Relaxed surfaces of Ga2TaSbO8 (P2/c)

Miller indices refer to the conventional cell with roughly a = 4.6 Å, b = 11.2 Å, c = 5.0 Å, beta = 90.3°. A slab's termination, or an adsorbate's site, needn't be the most stable one. Unless it was free, the lattice is the bulk crystal's, which may come from another functional.

A (010) slab with H2O added as an adsorbate (Ga8H2O33Sb4Ta4), relaxed in r2SCAN with the first 30 atoms held:
51
Lattice="4.5563 4.9813 0 -4.6059 4.9813 0 0 0 24.7946" pbc="T T F"
O -1.119 2.685 6.213
O -3.499 4.787 6.213
O 1.082 4.787 6.213
O -1.144 7.666 6.213
Ga -0.006 1.245 6.761
Ga -0.031 6.227 6.761
Ta -2.309 3.736 7.255
Ta 2.272 3.736 7.255
O 1.225 2.153 7.791
O -1.262 5.319 7.791
O 3.319 5.319 7.791
O 1.2 7.135 7.791
O -1.259 2.874 8.963
O -3.36 4.598 8.963
O 1.221 4.598 8.963
O -1.283 7.855 8.963
Sb -2.322 6.227 9.382
Sb 2.26 6.227 9.382
Ga -0.019 3.736 10.239
Ga -0.043 8.717 10.239
O 1.034 2.118 10.555
O -1.071 5.354 10.555
O 3.51 5.354 10.555
O 1.009 7.099 10.555
O -1.059 2.864 11.74
O -3.559 4.608 11.74
O 1.022 4.608 11.74
O -1.084 7.845 11.74
Ga -0.006 1.245 12.055
Ga -0.031 6.227 12.055
Sb -2.323 3.732 12.917
Sb 2.285 3.743 12.917
O 1.254 2.107 13.341
O -1.268 5.367 13.343
O 3.309 5.369 13.321
O 1.194 7.086 13.311
O -1.268 2.825 14.497
O -3.372 4.645 14.502
O 1.188 4.618 14.482
O -1.256 7.836 14.575
Ta -2.289 6.231 15.013
Ta 2.217 6.222 15.014
Ga -0.017 3.699 15.514
Ga 0 8.775 15.684
O 1.074 2.243 16.097
O -1.161 5.118 16.117
O 3.356 5.205 16.091
O 1.032 7.201 16.072
H -2.693 4.565 17.319
O -3.664 4.564 17.416
H -3.939 5.497 17.425

A (010) slab with H2O added as an adsorbate (Ga8H2O33Sb4Ta4), relaxed in HSE06+D4 with the first 30 atoms held:
51
Lattice="4.5563 4.9813 0 -4.6059 4.9813 0 0 0 24.7946" pbc="T T F"
O -1.119 2.685 6.213
O -3.499 4.787 6.213
O 1.082 4.787 6.213
O -1.144 7.666 6.213
Ga -0.006 1.245 6.761
Ga -0.031 6.227 6.761
Ta -2.309 3.736 7.255
Ta 2.272 3.736 7.255
O 1.225 2.153 7.791
O -1.262 5.319 7.791
O 3.319 5.319 7.791
O 1.2 7.135 7.791
O -1.259 2.874 8.963
O -3.36 4.598 8.963
O 1.221 4.598 8.963
O -1.283 7.855 8.963
Sb -2.322 6.227 9.382
Sb 2.26 6.227 9.382
Ga -0.019 3.736 10.239
Ga -0.043 8.717 10.239
O 1.034 2.118 10.555
O -1.071 5.354 10.555
O 3.51 5.354 10.555
O 1.009 7.099 10.555
O -1.059 2.864 11.74
O -3.559 4.608 11.74
O 1.022 4.608 11.74
O -1.084 7.845 11.74
Ga -0.006 1.245 12.055
Ga -0.031 6.227 12.055
Sb -2.296 3.74 12.895
Sb 2.26 3.729 12.896
O 1.242 2.108 13.296
O -1.264 5.362 13.286
O 3.285 5.36 13.316
O 1.214 7.09 13.317
O -1.255 7.834 14.447
O -1.25 2.825 14.462
O -3.344 4.646 14.462
O 1.201 4.619 14.535
Ta -2.28 6.231 14.975
Ta 2.23 6.222 14.975
Ga -0.045 8.754 15.464
Ga -0.061 3.681 15.625
O 1.185 2.266 16.04
O 3.468 5.227 16.045
O -1.095 5.252 16.019
O 1.103 7.334 16.065
H -1.925 2.889 17.265
H -0.662 1.981 17.381
O -0.956 2.905 17.359
